Relaxed structures: Pm-3m MgAu(100) on Fm-3m Au(100)

4 cells of MgAu(100) on 5 of Au(100), with [001] along [01-3]; the film is strained by −0.1% and −0.1% in the plane and +0.3% along its normal. The learned potential PET-MAD placed the film on the substrate, for up to three pairs of terminations. DFT then relaxed up to 6 Å on each side of the interface, with the rest of the substrate held and the rest of the film rigid, and the same atoms of each slab alone.

The interface (46 Au and 16 Mg atoms), relaxed in r2SCAN+rVV10:
62
Lattice="2.9074 5.8147 0 -5.8147 2.9074 0 0 0 38.4" pbc="T T F"
Au -1.451 1.448 7.3
Au -4.358 4.355 7.3
Au -1.451 4.355 7.3
Au 1.456 4.355 7.3
Au -1.451 7.262 7.3
Au -2.906 2.9 9.337
Au 0.001 2.9 9.337
Au -2.906 5.807 9.337
Au 0.001 5.807 9.337
Au -2.906 8.715 9.337
Au -1.447 1.457 11.404
Au -4.354 4.364 11.404
Au -1.447 4.364 11.404
Au 1.46 4.364 11.404
Au -1.447 7.271 11.404
Au 0.008 2.909 13.438
Au -2.91 2.924 13.46
Au -2.889 5.808 13.461
Au 0.019 5.829 13.461
Au 2.903 5.809 13.46
Au -1.43 1.502 15.511
Au -1.4 4.344 15.504
Au 1.447 4.319 15.505
Au -4.4 4.379 15.512
Au -1.443 7.278 15.488
Au -2.856 5.766 17.54
Au 0.059 5.847 17.541
Au -2.933 2.969 17.561
Au 2.856 5.776 17.561
Au 0.024 2.893 17.979
Mg -1.972 1.674 19.631
Mg -1.197 4.867 19.624
Mg -4.606 3.784 19.669
Mg 2.012 4.079 19.656
Au 0.012 2.888 21.27
Au -1.427 7.234 21.325
Au -2.877 4.348 21.607
Au 1.492 5.805 21.605
Mg -0.681 5.061 23.049
Mg -3.617 6.513 23.048
Mg -2.149 2.175 23.052
Mg -5.067 3.622 23.052
Au 0.029 2.888 24.733
Au -2.877 4.344 24.708
Au 1.484 5.796 24.709
Au -1.426 7.247 24.705
Mg -2.151 2.161 26.361
Mg -5.059 3.615 26.361
Mg -0.698 5.069 26.361
Mg -3.605 6.522 26.361
Au 0.03 2.889 27.97
Au -2.877 4.343 27.97
Au 1.484 5.796 27.97
Au -1.424 7.25 27.97
Mg -2.153 2.159 29.679
Mg -5.061 3.613 29.679
Mg -0.699 5.067 29.679
Mg -3.607 6.52 29.679
Au 0.027 2.885 31.145
Au -2.88 4.338 31.145
Au 1.481 5.792 31.145
Au -1.426 7.246 31.145

The strained slab of Pm-3m MgAu(100) alone (16 Au and 16 Mg atoms), relaxed in r2SCAN+rVV10:
32
Lattice="2.9074 5.8147 0 -5.8147 2.9074 0 0 0 25.6" pbc="T T F"
Mg -2.151 2.159 7.137
Mg -5.059 3.613 7.137
Mg -0.698 5.066 7.137
Mg -3.605 6.52 7.137
Au 0.029 2.886 8.637
Au -2.878 4.339 8.637
Au 1.483 5.793 8.637
Au -1.424 7.247 8.637
Mg -2.151 2.159 10.344
Mg -5.058 3.612 10.344
Mg -0.697 5.066 10.344
Mg -3.605 6.52 10.344
Au 0.03 2.885 11.988
Au -2.877 4.339 11.988
Au 1.484 5.792 11.988
Au -1.424 7.246 11.988
Mg -2.15 2.158 13.616
Mg -5.058 3.612 13.616
Mg -0.697 5.065 13.616
Mg -3.604 6.519 13.616
Au 0.031 2.886 15.225
Au -2.877 4.34 15.225
Au 1.484 5.793 15.225
Au -1.423 7.247 15.225
Mg -2.152 2.156 16.934
Mg -5.06 3.61 16.934
Mg -0.699 5.064 16.934
Mg -3.606 6.517 16.934
Au 0.028 2.881 18.4
Au -2.879 4.335 18.4
Au 1.482 5.789 18.4
Au -1.425 7.242 18.4

The interface (46 Au and 16 Mg atoms), relaxed in r2SCAN+rVV10:
62
Lattice="2.9074 5.8147 0 -5.8147 2.9074 0 0 0 38.4" pbc="T T F"
Au -1.451 1.448 7.327
Au -4.358 4.355 7.327
Au -1.451 4.355 7.327
Au 1.456 4.355 7.327
Au -1.451 7.262 7.327
Au -2.906 2.9 9.364
Au 0.001 2.9 9.364
Au -2.906 5.807 9.364
Au 0.001 5.807 9.364
Au -2.906 8.715 9.364
Au -1.447 1.457 11.432
Au -4.354 4.364 11.432
Au -1.447 4.364 11.432
Au 1.46 4.364 11.432
Au -1.447 7.271 11.432
Au -5.801 2.918 13.484
Au -2.893 2.903 13.484
Au 0.007 2.911 13.5
Au -2.907 5.825 13.485
Au -0.001 5.811 13.485
Au -1.464 1.431 15.538
Au -4.33 4.344 15.537
Au -1.471 4.381 15.538
Au 1.48 4.387 15.537
Au -1.446 7.271 15.554
Au 0.008 2.907 17.473
Au -2.85 2.861 17.63
Au -5.758 2.957 17.629
Au -0.036 5.764 17.625
Au -2.95 5.861 17.624
Au -1.443 7.26 19.654
Au -2.887 4.366 19.93
Au 1.461 5.818 19.93
Au 0.005 2.91 20.088
Mg -2.244 2.154 21.376
Mg -5.046 3.563 21.365
Mg -0.741 5.159 21.384
Mg -3.555 6.571 21.373
Au 0.013 2.902 22.986
Au -2.9 4.364 23.003
Au 1.47 5.818 23.003
Au -1.445 7.27 23.09
Mg -2.153 2.187 24.654
Mg -5.081 3.651 24.656
Mg -0.71 5.071 24.652
Mg -3.64 6.537 24.655
Au 0.011 2.908 26.313
Au -2.896 4.361 26.313
Au 1.465 5.815 26.313
Au -1.442 7.269 26.313
Mg -2.17 2.182 27.918
Mg -5.077 3.636 27.918
Mg -0.716 5.089 27.918
Mg -3.623 6.543 27.918
Au 0.01 2.908 29.613
Au -2.897 4.361 29.613
Au 1.464 5.815 29.613
Au -1.443 7.268 29.613
Mg -2.172 2.182 31.092
Mg -5.079 3.635 31.092
Mg -0.718 5.089 31.092
Mg -3.625 6.543 31.092

The strained slab of Pm-3m MgAu(100) alone (16 Au and 16 Mg atoms), relaxed in r2SCAN+rVV10:
32
Lattice="2.9074 5.8147 0 -5.8147 2.9074 0 0 0 25.6" pbc="T T F"
Au 0.123 2.942 7.174
Au -2.929 4.469 7.173
Au 1.503 5.699 7.173
Au -1.551 7.225 7.172
Mg -2.168 2.176 8.494
Mg -5.074 3.63 8.645
Mg -0.713 5.084 8.652
Mg -3.621 6.538 8.795
Au -0.038 2.885 10.371
Au -2.879 4.305 10.373
Au 1.45 5.863 10.373
Au -1.39 7.283 10.373
Mg -2.167 2.177 12.012
Mg -5.074 3.631 11.977
Mg -0.713 5.084 11.976
Mg -3.621 6.537 11.96
Au 0.014 2.903 13.629
Au -2.893 4.357 13.629
Au 1.468 5.811 13.629
Au -1.44 7.264 13.629
Mg -2.167 2.178 15.234
Mg -5.074 3.631 15.234
Mg -0.713 5.085 15.234
Mg -3.621 6.539 15.234
Au 0.013 2.903 16.929
Au -2.894 4.357 16.929
Au 1.466 5.811 16.929
Au -1.441 7.264 16.929
Mg -2.169 2.177 18.408
Mg -5.076 3.631 18.408
Mg -0.715 5.085 18.408
Mg -3.623 6.538 18.408
